Relaxed structures from a DFT study of the coincidence interface of Al-terminated θ-CuAl2(001) with O-terminated α-quartz SiO2(0001)

They can include metastable forms and reference structures, such as a clean host or a free molecule. Learned potentials proposed many of the starting structures, and made any amorphous part.

A slab (Al46Cu23O60Si25), relaxed in r2SCAN with the first 15 atoms held:
154
Lattice="6.0007 6.0007 0 -12.0015 6.0007 0 0 0 32.2374" pbc="T T F"
Si 1.456 2.224 25.071
Si -6.945 4.624 25.071
Si -2.144 5.824 25.071
Si 2.656 7.024 25.071
Si -5.745 9.425 25.071
O 0.22 3.125 25.71
O -8.181 5.525 25.71
O -3.381 6.725 25.71
O 1.42 7.926 25.71
O -6.981 10.326 25.71
O -5.86 4.246 26.237
O -1.059 5.446 26.237
O 3.741 6.646 26.237
O -9.46 7.846 26.237
O -4.66 9.047 26.237
Cu 4.787 5.836 7.203
Cu -4.252 8.733 7.23
Cu 1.75 2.818 7.305
Cu -7.26 5.737 7.334
Cu -4.337 2.75 7.381
Cu -1.229 5.731 7.376
Al 2.774 4.811 8.345
Al -6.263 9.768 8.293
Al -2.286 1.82 8.366
Al -9.28 4.765 8.361
Al -5.229 6.679 8.415
Al -11.183 6.797 8.379
Al -2.256 7.722 8.403
Al -8.232 7.778 8.42
Al -0.267 3.732 8.493
Al -6.289 3.75 8.534
Al -3.265 4.727 8.473
Al 0.758 6.742 8.527
Cu 4.781 5.818 9.549
Cu -4.261 8.733 9.58
Cu 1.785 2.815 9.691
Cu -7.26 5.767 9.718
Cu -4.273 2.781 9.804
Cu -1.268 5.768 9.77
Al -8.163 9.766 10.734
Al -5.151 10.857 10.664
Al -0.249 1.879 10.775
Al -3.375 6.661 10.821
Al 2.725 6.744 10.761
Al -6.335 7.815 10.786
Al -2.195 9.715 10.799
Al -2.238 3.728 10.92
Al 0.816 4.863 10.881
Al -9.274 6.763 10.863
Al -0.287 7.833 10.931
Al -5.254 4.757 10.98
Cu 4.831 5.815 11.915
Cu -4.261 8.812 11.915
Cu 1.835 2.833 12.085
Cu -7.254 5.731 12.171
Cu -1.277 5.771 12.169
Cu -4.229 2.758 12.333
Al -1.992 1.911 13.02
Al -6.37 9.743 12.98
Al -9.304 4.901 13.14
Al 2.767 4.942 13.106
Al -2.257 7.852 13.086
Al -5.307 6.837 13.175
Al 0.796 0.92 13.28
Al -0.209 3.78 13.291
Al -3.382 4.893 13.28
Al -8.191 7.733 13.277
Al 0.456 7.014 13.451
Al -6.147 3.943 13.573
Cu 4.772 5.919 14.348
Cu -4.282 8.88 14.274
Cu 1.95 2.889 14.51
Cu -1.478 5.801 14.638
Cu 2.521 6.952 14.715
Al 1.018 5.076 15.233
Al -5.148 10.948 15.201
Al -2.119 9.37 15.309
Al -6.268 8.056 15.515
Al 3.938 3.97 15.572
Al -3.548 7.002 15.725
Al -9.154 7.086 15.894
Al 0.988 8.458 15.939
O -10.267 5.823 16.626
O -7.572 6.953 16.731
O -5.125 6.993 16.722
Al 3.865 6.613 16.777
O -2.532 8.248 16.765
O -4.13 3.612 16.887
Al -1.05 5.173 16.912
O 0.746 4.905 17.043
O 3.306 4.862 17.124
O -0.021 7.752 17.191
O -1.534 3.573 17.328
O -0.604 0.444 17.515
Si -6.347 6.714 17.824
Si -2.98 3.291 17.94
Si -1.411 7.907 17.936
Si 1.995 4.492 18.037
Si -11.264 5.769 18
O -2.945 1.62 18.286
O -1.705 6.276 18.349
O -6.366 5.236 18.421
O -5.277 10.193 18.363
O 2.076 2.951 18.451
O -6.364 7.887 18.919
O -1.536 8.988 19.101
O -10.672 6.607 19.209
O -3.118 4.215 19.262
O 1.913 5.485 19.28
Si -5.773 9.249 19.622
Si -6.958 4.41 19.722
Si 1.649 2.075 19.795
Si -2.293 5.499 19.806
Si 2.634 6.85 19.77
O -8.104 5.334 20.349
O 0.412 2.86 20.439
O -3.263 6.591 20.398
O 1.572 7.823 20.422
O -6.917 10.095 20.365
O -0.956 5.102 20.565
O 3.966 6.482 20.558
O -4.534 8.846 20.56
O -5.747 4.073 20.699
O -9.105 7.813 20.748
Si 4.718 5.292 21.434
Si -4.896 2.958 21.525
Si -0.085 4.034 21.476
Si -8.425 6.508 21.475
Si -3.692 7.777 21.467
O -7.04 7.071 22.027
O -2.339 8.437 22.012
O -5.94 11.928 22.018
O -3.572 3.642 22.098
O 1.189 4.79 22.069
O 3.732 4.7 22.526
O -1.033 3.394 22.57
O -9.405 5.871 22.554
O -4.551 7.104 22.618
O 0.185 8.236 22.598
Si -2.486 3.325 23.3
Si 2.293 4.545 23.277
Si -10.87 5.73 23.261
Si -6.02 6.917 23.302
Si -1.299 8.145 23.27
O -2.676 1.819 23.789
O 2.149 3.046 23.808
O -6.179 5.423 23.844
O -1.499 6.643 23.781
O -5.035 10.239 23.814
O -11.109 6.876 24.336
O -2.681 4.441 24.403
O 2.079 5.665 24.377
O -6.312 8.068 24.357
O -1.523 9.278 24.356

A slab (Al48Cu24O60Si25), relaxed in r2SCAN with the first 15 atoms held:
157
Lattice="6.0007 6.0007 0 -12.0015 6.0007 0 0 0 32.2374" pbc="T T F"
Si 1.456 2.224 25.071
Si -6.945 4.624 25.071
Si -2.144 5.824 25.071
Si 2.656 7.024 25.071
Si -5.745 9.425 25.071
O 0.22 3.125 25.71
O -8.181 5.525 25.71
O -3.381 6.725 25.71
O 1.42 7.926 25.71
O -6.981 10.326 25.71
O -5.86 4.246 26.237
O -1.059 5.446 26.237
O 3.741 6.646 26.237
O -9.46 7.846 26.237
O -4.66 9.047 26.237
Cu 5.196 5.635 7.094
Cu -3.895 8.481 7.109
Cu 2.126 2.542 7.209
Cu -3.929 2.587 7.223
Cu -0.815 5.539 7.206
Cu -6.912 5.587 7.207
Al -1.907 1.596 8.242
Al -8.846 4.473 8.219
Al 3.159 4.548 8.231
Al -1.871 7.533 8.243
Al -5.869 9.56 8.155
Al 0.137 3.534 8.347
Al -2.858 4.579 8.317
Al -10.766 6.525 8.307
Al -4.883 6.472 8.309
Al 1.209 6.529 8.337
Al -5.917 3.584 8.351
Al -7.854 7.606 8.357
Cu 5.143 5.581 9.433
Cu -3.9 8.507 9.475
Cu -3.881 2.591 9.621
Cu 2.125 2.581 9.631
Cu -6.903 5.55 9.619
Cu -0.842 5.59 9.587
Al 3.091 6.529 10.635
Al -7.829 9.517 10.631
Al -4.802 10.611 10.561
Al 0.084 1.644 10.663
Al -1.84 3.533 10.746
Al -2.956 6.459 10.674
Al -5.941 7.551 10.704
Al -1.832 9.495 10.673
Al -4.879 4.561 10.833
Al 1.193 4.627 10.77
Al -8.916 6.538 10.776
Al 0.1 7.658 10.75
Cu 5.144 5.549 11.789
Cu -3.882 8.547 11.812
Cu -0.875 5.579 11.973
Cu -3.832 2.563 12.135
Cu 2.141 2.573 12.056
Cu -6.903 5.506 12.051
Al -6.057 9.412 12.83
Al -1.679 1.638 12.919
Al -8.991 4.617 13.018
Al -10.847 6.513 13.035
Al -1.813 7.677 13.013
Al 3.107 4.633 13.061
Al -2.911 4.664 13.094
Al 1.039 6.625 13.098
Al 0.079 3.548 13.179
Al -4.903 6.498 13.169
Al -7.923 7.507 13.321
Al -5.72 3.593 13.433
Cu 5.084 5.568 14.19
Cu -3.955 8.588 14.165
Cu -0.898 5.619 14.398
Cu -6.952 5.505 14.52
Cu 2.1 2.566 14.553
Cu 2.86 6.752 14.692
Al -4.962 10.523 15.126
Al 1.327 4.833 15.173
Al -1.889 9.404 15.235
Al 0.031 1.505 15.311
Al -2.804 6.756 15.4
Al -5.952 7.881 15.388
Al -7.85 9.74 15.578
Al 1.212 8.161 15.792
Al -8.848 6.649 15.857
Al -4.791 5.283 16.015
O -10.229 5.52 16.52
O -2.163 8.225 16.623
O -4.162 3.634 16.805
Al -0.837 5.164 16.783
Al 3.816 6.568 16.816
O -5.54 6.831 16.855
O 0.932 4.76 16.988
O -0.408 0.702 17.065
O -1.514 3.598 17.155
O 3.524 4.814 17.22
O 0.269 7.615 17.186
O -8.138 6.878 17.423
Si -11.236 5.759 17.831
Si -2.917 3.34 17.859
Si -1.152 7.859 17.872
Si 2.144 4.466 18.063
Si -6.683 6.747 18.056
O -2.857 1.684 18.278
O -1.516 6.246 18.281
O -5.529 10.261 18.331
O 2.185 2.972 18.56
O -6.355 5.245 18.569
O -3.075 4.292 19.139
O -10.805 6.645 19.062
O -6.426 7.923 19.105
O -1.348 8.897 19.069
O 1.958 5.56 19.213
Si -2.214 5.554 19.721
Si -5.813 9.307 19.67
Si 1.634 2.029 19.783
Si -6.943 4.336 19.792
Si 2.66 6.9 19.774
O -3.188 6.661 20.284
O 0.4 2.829 20.425
O -8.154 5.186 20.412
O 1.583 7.862 20.399
O -0.949 5.077 20.549
O -4.474 8.939 20.493
O -6.923 10.126 20.477
O 3.994 6.526 20.552
O -5.745 4.07 20.8
O -9.176 7.647 20.753
Si -3.666 7.812 21.387
Si -0.072 4.014 21.464
Si 4.728 5.357 21.491
Si -8.44 6.4 21.508
Si -4.876 2.943 21.571
O 1.213 4.774 22.033
O -11.917 5.996 22.034
O -7.061 7.012 22.015
O -2.313 8.433 21.983
O -3.535 3.616 22.105
O -4.567 7.11 22.493
O -1.003 3.389 22.581
O 3.731 4.792 22.581
O -9.383 5.809 22.636
O 0.213 8.178 22.619
Si -2.453 3.313 23.316
Si 2.279 4.562 23.289
Si -10.869 5.733 23.291
Si -6.001 6.906 23.266
Si -1.293 8.135 23.262
O -2.652 1.803 23.789
O 2.146 3.055 23.804
O -1.518 6.637 23.77
O -5.069 10.239 23.803
O -6.146 5.424 23.852
O -6.275 8.065 24.318
O -1.513 9.285 24.329
O -2.667 4.429 24.411
O 2.029 5.681 24.381
O -11.115 6.874 24.36

A slab (Al48Cu24O60Si25), relaxed in r2SCAN with the first 15 atoms held:
157
Lattice="6.0007 6.0007 0 -12.0015 6.0007 0 0 0 32.2374" pbc="T T F"
Si 1.456 2.224 25.071
Si -6.945 4.624 25.071
Si -2.144 5.824 25.071
Si 2.656 7.024 25.071
Si -5.745 9.425 25.071
O 0.22 3.125 25.71
O -8.181 5.525 25.71
O -3.381 6.725 25.71
O 1.42 7.926 25.71
O -6.981 10.326 25.71
O -5.86 4.246 26.237
O -1.059 5.446 26.237
O 3.741 6.646 26.237
O -9.46 7.846 26.237
O -4.66 9.047 26.237
Cu -0.81 5.465 7.15
Cu 5.201 5.568 7.063
Cu -3.904 8.403 7.072
Cu -3.932 2.515 7.176
Cu 2.134 2.457 7.171
Cu -6.91 5.508 7.176
Al -5.868 9.497 8.123
Al -1.908 1.525 8.201
Al 3.163 4.468 8.197
Al -1.872 7.461 8.193
Al -2.844 10.395 8.18
Al -5.929 3.497 8.317
Al 0.148 3.457 8.294
Al -2.857 4.507 8.262
Al -10.759 6.443 8.282
Al -4.882 6.391 8.281
Al 1.216 6.455 8.28
Al -7.851 7.524 8.325
Cu 5.139 5.509 9.402
Cu -3.902 8.435 9.437
Cu -0.836 5.513 9.523
Cu -3.881 2.52 9.574
Cu 2.128 2.501 9.595
Cu -6.906 5.472 9.589
Al -4.809 10.531 10.534
Al 0.09 1.562 10.636
Al -2.952 6.389 10.618
Al 3.089 6.46 10.598
Al -7.835 9.445 10.604
Al -1.837 9.416 10.638
Al -1.826 3.444 10.677
Al 1.201 4.551 10.72
Al -8.925 6.456 10.742
Al -5.947 7.488 10.657
Al 0.103 7.577 10.693
Al -4.889 4.484 10.789
Cu 5.134 5.471 11.759
Cu -3.881 8.474 11.783
Cu -0.871 5.506 11.904
Cu 2.144 2.491 12.024
Cu -6.921 5.421 12.016
Cu -3.845 2.481 12.083
Al -6.048 9.339 12.803
Al -1.695 1.558 12.892
Al -8.987 4.516 13.02
Al -2.922 4.57 12.968
Al 3.097 4.558 13.048
Al -10.846 6.42 13.002
Al -1.788 7.626 12.968
Al 0.079 3.463 13.108
Al -4.951 6.432 13.08
Al 1.025 6.554 13.068
Al -7.924 7.434 13.287
Al -5.752 3.484 13.415
Cu 5.085 5.492 14.159
Cu -3.944 8.471 14.156
Cu -0.899 5.515 14.326
Cu 2.105 2.494 14.521
Cu -6.986 5.427 14.481
Cu 2.838 6.673 14.672
Al -3.026 6.31 15.047
Al -4.965 10.432 15.117
Al 1.276 4.722 15.155
Al 0.031 1.439 15.262
Al -1.923 9.318 15.257
Al -5.96 7.8 15.364
Al -7.859 9.696 15.572
Al -8.847 6.586 15.841
Al 1.165 8.039 15.799
Al -5 5.136 16.096
O -10.241 5.468 16.495
Al -0.838 5.313 16.795
Al 3.805 6.557 16.802
O -2.133 8.615 16.834
O -4.294 3.51 16.878
O -5.567 6.784 16.855
O -0.413 0.676 17.021
O 0.904 4.706 16.969
O -1.597 3.734 17.111
O 0.12 7.37 17.09
O 3.51 4.798 17.192
O -8.16 6.839 17.417
Si -11.244 5.734 17.805
Si -2.95 3.357 17.851
Si -1.198 7.897 17.909
Si 2.128 4.462 18.043
Si -6.707 6.72 18.06
O -2.827 1.695 18.262
O -1.652 6.291 18.283
O -5.553 10.247 18.325
O 2.199 2.978 18.568
O -6.363 5.206 18.552
O -10.815 6.645 19.018
O -3.133 4.29 19.144
O -6.441 7.9 19.101
O 1.945 5.588 19.163
O -1.153 8.805 19.226
Si -2.263 5.549 19.721
Si -5.826 9.288 19.665
Si 1.632 2.015 19.766
Si -6.881 4.318 19.832
Si 2.666 6.909 19.754
O -3.225 6.633 20.343
O 0.4 2.813 20.416
O -8.115 5.161 20.424
O 1.603 7.884 20.385
O -0.968 5.051 20.504
O 3.989 6.506 20.535
O -4.485 8.926 20.487
O -6.933 10.104 20.479
O -9.182 7.607 20.728
O -5.67 4.154 20.85
Si -0.076 4.013 21.438
Si -3.682 7.816 21.408
Si 4.721 5.344 21.484
Si -8.437 6.38 21.504
Si -4.851 2.958 21.572
O 1.211 4.779 22.004
O -11.924 5.985 22.027
O -7.076 7.021 22.026
O -2.327 8.443 21.995
O -3.501 3.597 22.117
O -4.582 7.142 22.53
O -0.979 3.398 22.584
O 3.723 4.792 22.578
O -9.389 5.79 22.625
O 0.208 8.185 22.59
Si -2.424 3.306 23.326
Si 2.265 4.569 23.274
Si -10.873 5.727 23.283
Si -6.02 6.916 23.28
Si -1.29 8.136 23.255
O -2.622 1.798 23.804
O 2.131 3.066 23.801
O -1.513 6.639 23.77
O -5.075 10.234 23.799
O -6.152 5.43 23.856
O -6.302 8.068 24.337
O -1.501 9.281 24.33
O -2.656 4.424 24.417
O 2.017 5.694 24.364
O -11.107 6.874 24.351

A slab (Al50Cu25O60Si25), relaxed in r2SCAN with the first 15 atoms held:
160
Lattice="6.0007 6.0007 0 -12.0015 6.0007 0 0 0 32.2374" pbc="T T F"
Si 1.456 2.224 25.071
Si -6.945 4.624 25.071
Si -2.144 5.824 25.071
Si 2.656 7.024 25.071
Si -5.745 9.425 25.071
O 0.22 3.125 25.71
O -8.181 5.525 25.71
O -3.381 6.725 25.71
O 1.42 7.926 25.71
O -6.981 10.326 25.71
O -5.86 4.246 26.237
O -1.059 5.446 26.237
O 3.741 6.646 26.237
O -9.46 7.846 26.237
O -4.66 9.047 26.237
Cu -3.749 2.495 6.83
Cu 5.273 5.451 6.827
Cu -3.682 8.399 6.83
Cu 2.281 2.426 6.937
Cu -0.684 5.438 6.874
Cu -6.777 5.509 6.887
Al -1.759 1.442 7.918
Al 1.31 6.469 7.946
Al -5.676 9.467 7.863
Al 0.256 3.403 8.036
Al -5.758 3.5 7.951
Al -8.729 4.431 7.956
Al -2.694 4.473 7.955
Al 3.248 4.456 8
Al -10.711 6.424 8.009
Al -4.754 6.428 7.976
Al -1.668 7.461 7.985
Al -7.691 7.509 8.083
Cu -3.724 2.49 9.208
Cu 5.261 5.437 9.206
Cu -3.735 8.428 9.211
Cu 2.257 2.444 9.335
Cu -6.77 5.451 9.315
Cu -0.685 5.452 9.268
Al 3.227 6.425 10.336
Al -4.69 10.489 10.313
Al 0.224 1.471 10.428
Al -1.661 3.412 10.38
Al -4.723 4.513 10.387
Al -2.749 6.398 10.378
Al -5.789 7.474 10.385
Al 0.233 7.505 10.35
Al -7.716 9.4 10.413
Al -1.679 9.393 10.393
Al 1.336 4.497 10.475
Al -8.789 6.406 10.463
Cu -3.745 2.481 11.573
Cu 5.253 5.421 11.591
Cu -3.733 8.451 11.582
Cu -0.705 5.437 11.702
Cu 2.267 2.421 11.77
Cu -6.756 5.417 11.755
Al -5.866 9.287 12.604
Al -4.686 6.356 12.714
Al -1.651 7.505 12.746
Al -1.72 1.434 12.796
Al 0.185 3.334 12.812
Al -8.834 4.503 12.769
Al -2.738 4.488 12.755
Al 3.176 4.477 12.82
Al -10.744 6.401 12.845
Al 1.214 6.528 12.785
Al -5.777 3.398 12.871
Al -7.758 7.343 12.957
Cu -3.709 2.559 13.934
Cu 5.242 5.368 14.001
Cu -3.773 8.409 13.957
Cu -0.684 5.431 14.207
Cu -6.75 5.345 14.26
Cu -9.688 8.311 14.294
Cu 2.801 6.254 14.597
Al -2.867 6.277 14.841
Al -7.356 9.159 14.904
Al -4.65 10.449 14.862
Al -1.758 9.257 15.003
Al 0.173 1.454 15.143
Al -1.61 3.291 15.086
Al 1.336 4.373 15.151
Al -4.607 4.406 15.263
Al -5.395 7.209 15.273
Al -8.568 6.425 15.571
Al 1.561 7.688 16.014
Al 4.284 5.706 16.227
O -9.946 5.37 16.382
O -1.826 8.687 16.65
Al -0.688 5.452 16.771
O -0.222 0.418 16.901
O -4.289 3.351 16.902
O -1.716 3.873 16.955
O -5.235 7.075 17.019
O 0.939 4.563 17.075
O 0.219 7.182 17.096
O -7.945 6.939 17.254
Al -7.979 8.806 17.443
O 3.678 4.682 17.573
Si -10.976 5.675 17.663
Si -1.079 7.949 17.834
Si -2.976 3.386 17.897
Si -6.447 6.78 17.981
Si 2.143 4.578 18.167
O -1.641 6.389 18.246
O -5.252 10.242 18.327
O -2.811 1.861 18.445
O 2.452 2.992 18.579
O -6.275 5.395 18.714
O -10.588 6.696 18.818
O -6.715 8.238 18.82
O -3.116 4.424 19.097
O -1.064 8.908 19.115
O 1.904 5.682 19.259
Si -5.784 9.407 19.634
Si 1.706 1.985 19.733
Si -2.208 5.63 19.68
Si 2.675 7.035 19.798
Si -6.857 4.374 19.855
O 0.484 2.873 20.251
O -8.163 5.123 20.426
O -0.907 5.071 20.421
O -3.153 6.669 20.378
O -6.892 10.268 20.373
O 1.531 7.901 20.466
O -4.598 8.78 20.481
O 3.955 6.598 20.639
O -9.172 7.583 20.757
O -5.701 4.183 20.918
Si -0.049 4.013 21.365
Si 4.721 5.418 21.496
Si -8.421 6.343 21.527
Si -3.678 7.791 21.451
Si -4.876 2.984 21.636
O 1.233 4.735 21.982
O -11.894 6.009 22.026
O -7.035 6.988 21.981
O -2.36 8.501 22.016
O -3.513 3.621 22.142
O -0.987 3.338 22.446
O 3.755 4.733 22.545
O -4.557 7.096 22.566
O -9.369 5.789 22.661
O 0.181 8.23 22.662
Si -2.392 3.288 23.297
Si 2.29 4.547 23.262
Si -10.866 5.727 23.304
Si -6.013 6.9 23.285
Si -1.326 8.161 23.287
O -2.599 1.789 23.795
O 2.142 3.048 23.791
O -6.167 5.411 23.836
O -1.549 6.652 23.755
O -5.08 10.226 23.783
O 2.043 5.695 24.323
O -6.307 8.071 24.312
O -2.57 4.406 24.392
O -11.116 6.87 24.362
O -1.557 9.29 24.366

A slab (Al52Cu26O60Si25), relaxed in r2SCAN with the first 15 atoms held:
163
Lattice="6.0007 6.0007 0 -12.0015 6.0007 0 0 0 32.2374" pbc="T T F"
Si -0.256 2.577 25.071
Si -8.657 4.977 25.071
Si -3.857 6.177 25.071
Si 0.944 7.378 25.071
Si -7.457 9.778 25.071
O 0.98 1.676 25.71
O -7.421 4.076 25.71
O -2.62 5.276 25.71
O 2.18 6.476 25.71
O -6.221 8.876 25.71
O -1.341 2.955 26.237
O 3.46 4.155 26.237
O -9.742 5.355 26.237
O -4.941 6.555 26.237
O -0.141 7.755 26.237
Cu -5.418 3.446 6.236
Cu -8.48 6.453 6.241
Cu -2.463 6.5 6.247
Cu 0.549 3.49 6.313
Cu 3.612 6.438 6.293
Cu -5.483 9.48 6.314
Al -6.474 5.432 7.318
Al 1.581 7.442 7.324
Al -1.44 8.5 7.332
Al -1.427 2.477 7.423
Al -3.415 4.455 7.367
Al 2.546 4.461 7.399
Al -0.431 5.489 7.397
Al -10.435 7.512 7.369
Al -4.524 7.468 7.401
Al -7.47 8.468 7.387
Al -3.46 10.428 7.368
Al -6.402 11.471 7.46
Cu -5.439 3.474 8.62
Cu -8.45 6.451 8.629
Cu -2.474 6.506 8.604
Cu 3.566 6.456 8.679
Cu -5.476 9.451 8.742
Cu 0.556 3.472 8.764
Al -1.529 4.455 9.73
Al -0.346 1.369 9.795
Al -3.43 2.502 9.751
Al -7.508 4.392 9.757
Al -10.456 5.428 9.792
Al -4.515 5.538 9.751
Al 1.48 5.542 9.793
Al -6.425 7.44 9.819
Al -0.428 7.443 9.766
Al -9.386 8.506 9.796
Al -3.422 8.534 9.824
Al -7.492 10.408 9.871
Cu -5.455 3.467 11.002
Cu -8.432 6.435 11.022
Cu -2.484 6.506 11.026
Cu 3.569 6.477 11.091
Cu -5.45 9.455 11.191
Cu 0.608 3.399 11.29
Al -1.641 2.603 11.868
Al -6.362 5.568 12.033
Al -0.407 5.591 11.994
Al -10.612 7.079 11.963
Al -3.46 4.527 12.137
Al 2.629 4.554 12.089
Al 1.526 7.421 12.146
Al -4.45 7.478 12.219
Al -1.492 8.485 12.217
Al -7.473 8.456 12.255
Al -3.41 10.387 12.284
Al -6.564 11.338 12.366
Cu -5.409 3.456 13.444
Cu -8.544 6.555 13.447
Cu 2.161 2.73 13.55
Cu -2.488 6.435 13.63
Cu 3.584 6.346 13.739
Cu -1.322 4.212 13.831
Cu -5.569 9.383 13.833
Al -0.178 2.06 14.05
Al -3.067 2.589 14.202
Al -4.769 5.75 14.298
Al -0.192 7.068 14.256
Al -7.393 4.62 14.353
Al 3.943 3.985 14.493
Al 0.975 4.551 14.688
Cu -3.809 10.837 14.728
Al -3.441 8.34 14.807
Al -6.696 7.369 14.877
Al -6.131 11.674 15.117
Al -10 7.188 15.411
Al -5.098 2.976 15.798
Al -2.434 4.785 15.891
Al 2.25 6.614 16.042
O 1.165 5.118 16.436
O -7.097 7.722 16.623
O -2.927 8.484 16.617
Al -7.806 3.953 16.772
O -3.866 4.076 16.772
Al -6.686 9.592 16.897
O -6.497 11.454 16.891
O -9.663 7.507 17.098
O -1.371 5.152 17.178
O -6.153 3.565 17.322
O 3.219 6.528 17.462
O -5.238 9.198 17.747
Si 0.117 5.23 17.759
Si -8.252 7.647 17.805
Si 4.694 6.383 18.031
Si -3.762 8.804 18.025
Si -4.776 4.056 18.15
O -0.703 1.836 18.316
O -2.848 10.214 18.321
O 0.381 6.69 18.397
O -7.923 9.204 18.357
O -4.837 5.526 18.728
O 0.457 4.071 18.822
O -7.927 6.535 18.92
O -4.365 2.873 19.125
O -3.411 7.696 19.097
O 4.918 5.44 19.323
Si -0.21 2.778 19.567
Si -8.551 5.236 19.697
Si 0.917 7.511 19.711
Si -3.994 6.374 19.863
Si -7.561 9.995 19.852
O 0.897 1.933 20.366
O -2.783 5.481 20.375
O 2.022 6.629 20.444
O -1.45 3.239 20.486
O -7.461 4.377 20.463
O -9.894 5.612 20.459
O -6.408 9.109 20.493
O -0.357 7.981 20.57
O 3.116 4.195 20.695
O -5.095 6.824 20.898
Si -2.31 4.284 21.411
Si -10.729 6.722 21.397
Si 2.422 5.45 21.51
Si -1.121 9.105 21.482
Si -5.976 7.977 21.612
O -0.039 0.02 21.986
O -3.635 3.597 22.002
O -2.512 8.49 21.996
O 1.081 4.827 22.088
O -7.309 7.255 22.093
O -6.165 3.684 22.604
O -1.432 4.941 22.564
O 3.44 6.087 22.551
O -9.813 7.3 22.557
O -5.061 8.681 22.698
Si 4.908 6.248 23.248
Si -4.679 3.839 23.266
Si 0.012 5.083 23.303
Si -8.387 7.48 23.317
Si -3.539 8.699 23.286
O -0.924 1.742 23.796
O -4.525 5.335 23.807
O 0.199 6.582 23.825
O -8.216 8.982 23.831
O -3.315 10.192 23.793
O -3.298 7.53 24.331
O -6.862 11.109 24.331
O -4.441 2.706 24.352
O 0.264 3.958 24.392
O -8.117 6.365 24.409

A slab (Al54Cu27O60Si25), relaxed in r2SCAN with the first 15 atoms held:
166
Lattice="6.0007 6.0007 0 -12.0015 6.0007 0 0 0 32.2374" pbc="T T F"
Si -0.256 2.577 25.071
Si -8.657 4.977 25.071
Si -3.857 6.177 25.071
Si 0.944 7.378 25.071
Si -7.457 9.778 25.071
O 0.98 1.676 25.71
O -7.421 4.076 25.71
O -2.62 5.276 25.71
O 2.18 6.476 25.71
O -6.221 8.876 25.71
O -1.341 2.955 26.237
O 3.46 4.155 26.237
O -9.742 5.355 26.237
O -4.941 6.555 26.237
O -0.141 7.755 26.237
Cu -11.922 6.038 5.849
Cu -5.849 5.978 5.776
Cu -8.953 8.986 5.84
Cu -2.843 8.966 5.782
Cu -2.81 2.987 5.87
Cu 0.178 6.014 5.885
Al -9.907 4.985 6.846
Al -6.923 9.998 6.848
Al -6.827 3.953 6.87
Al -3.824 4.97 6.932
Al -7.902 6.962 6.868
Al -1.842 6.967 6.946
Al -4.891 8.029 6.861
Al -1.891 1.003 7.017
Al 1.064 2.012 7.02
Al -0.853 4.03 7.011
Al 2.152 5.002 6.996
Al 1.183 8.019 6.983
Cu -5.842 5.989 8.131
Cu -11.91 5.975 8.247
Cu -8.891 8.963 8.239
Cu -2.857 8.993 8.151
Cu -2.815 3.025 8.301
Cu 0.176 6.01 8.286
Al -7.899 5.033 9.237
Al -6.782 8.089 9.185
Al -4.882 3.939 9.338
Al 4.056 5.011 9.341
Al -9.841 6.886 9.301
Al -3.779 6.931 9.262
Al -0.801 8.073 9.34
Al -4.914 9.965 9.258
Al 1.065 3.914 9.394
Al -1.865 5.079 9.42
Al 2.206 7.029 9.407
Al -0.847 1.994 9.458
Cu -5.82 5.991 10.539
Cu -2.885 9.014 10.547
Cu -2.797 3.009 10.735
Cu 0.145 6.1 10.691
Cu -8.861 9.05 10.717
Cu -5.986 11.915 10.679
Al -7.993 6.92 11.33
Al -5.04 8.195 11.383
Al 2.314 5.253 11.476
Al 1.056 1.904 11.595
Al -6.895 3.964 11.615
Al -3.72 5.111 11.624
Al -4.06 10.991 11.737
Al -0.638 4.031 11.763
Al -1.789 7.133 11.869
Al 1.138 8.25 11.869
Al -1.644 1.131 12.147
Al -7.014 10.163 12.147
Cu -2.976 9.096 13
Al -5.911 6.093 13.072
Cu 0.556 6.153 13.091
Cu -2.562 3.34 13.162
Al 2.741 2.928 13.329
Cu -8.28 5.593 13.251
Cu -3.642 6.538 13.689
Cu -0.038 2.519 13.769
Cu 3.144 5.309 13.753
Cu -10.336 6.722 13.872
Al -5.321 8.545 13.975
Al -1.563 5.401 14.107
Al 2.485 7.495 14.28
Al -7.013 4.023 14.446
Al -4.349 4.163 14.638
Al 5.343 5.971 14.726
Cu -7.32 9.662 14.742
Al 0.997 4.48 14.878
Al -7.776 7.293 14.904
Al -0.025 7.704 14.866
Al -3.879 10.608 14.913
Al -2.598 8.093 15.212
Al 0.956 1.768 15.924
O -0.499 0.769 16.44
O -4.08 4.486 16.472
O 0.948 5.082 16.622
O -7.847 6.732 16.699
Al 1.712 6.763 16.732
Al -7.879 4.854 16.822
Al -2.986 5.905 16.915
O -3.033 7.758 16.966
Al -6.646 9.72 16.98
O -10.129 7.814 17.403
O -1.569 5.22 17.591
O 3.141 6.548 17.635
O -5.276 8.929 17.689
O -6.465 4.471 17.76
Si -4.912 4.326 17.915
Si 4.694 6.606 17.865
Si -8.651 7.554 17.907
Si -0.036 5.194 17.957
Si -3.764 8.769 18.09
O 0.512 6.739 18.326
O -7.939 9.005 18.265
O -3.059 10.291 18.308
O -4.178 5.728 18.474
O -6.832 11.094 18.464
O -0.866 1.809 18.772
O -4.471 3.033 18.78
O 0.389 4.103 19.031
O -8.355 6.615 19.168
O -3.413 7.991 19.447
Si 0.909 7.757 19.626
Si -7.529 10.012 19.596
Si -8.825 5.194 19.79
Si -0.234 2.831 19.861
Si -3.911 6.529 19.958
O 3.245 4.666 20.345
O -0.411 8.171 20.409
O -6.472 9.185 20.433
O 1.983 6.943 20.464
O 0.957 2.028 20.565
O -7.688 4.433 20.566
O -10.186 5.488 20.557
O -2.78 5.656 20.629
O -5.324 6.748 20.648
O -1.471 3.343 20.716
Si 2.389 5.652 21.4
Si -10.819 6.699 21.509
Si -6.046 7.968 21.497
Si -1.189 9.161 21.48
Si -2.344 4.39 21.598
O 1.07 4.896 21.915
O 5.768 6.107 21.947
O -3.688 3.651 22.039
O -7.387 7.318 22.039
O -2.469 8.405 22.055
O -5.013 8.587 22.527
O -6.198 3.72 22.574
O 3.312 6.146 22.583
O -1.433 4.991 22.739
O -9.857 7.157 22.678
Si -4.744 3.873 23.298
Si 0.1 5.069 23.279
Si 4.786 6.287 23.274
Si -8.395 7.457 23.342
Si -3.554 8.685 23.28
O -1.001 1.767 23.821
O -4.566 5.377 23.798
O 0.309 6.566 23.781
O -8.241 8.961 23.845
O -3.355 10.185 23.784
O 0.378 3.885 24.293
O 5.089 5.109 24.288
O -4.492 2.743 24.372
O -8.04 6.324 24.384
O -3.334 7.547 24.351
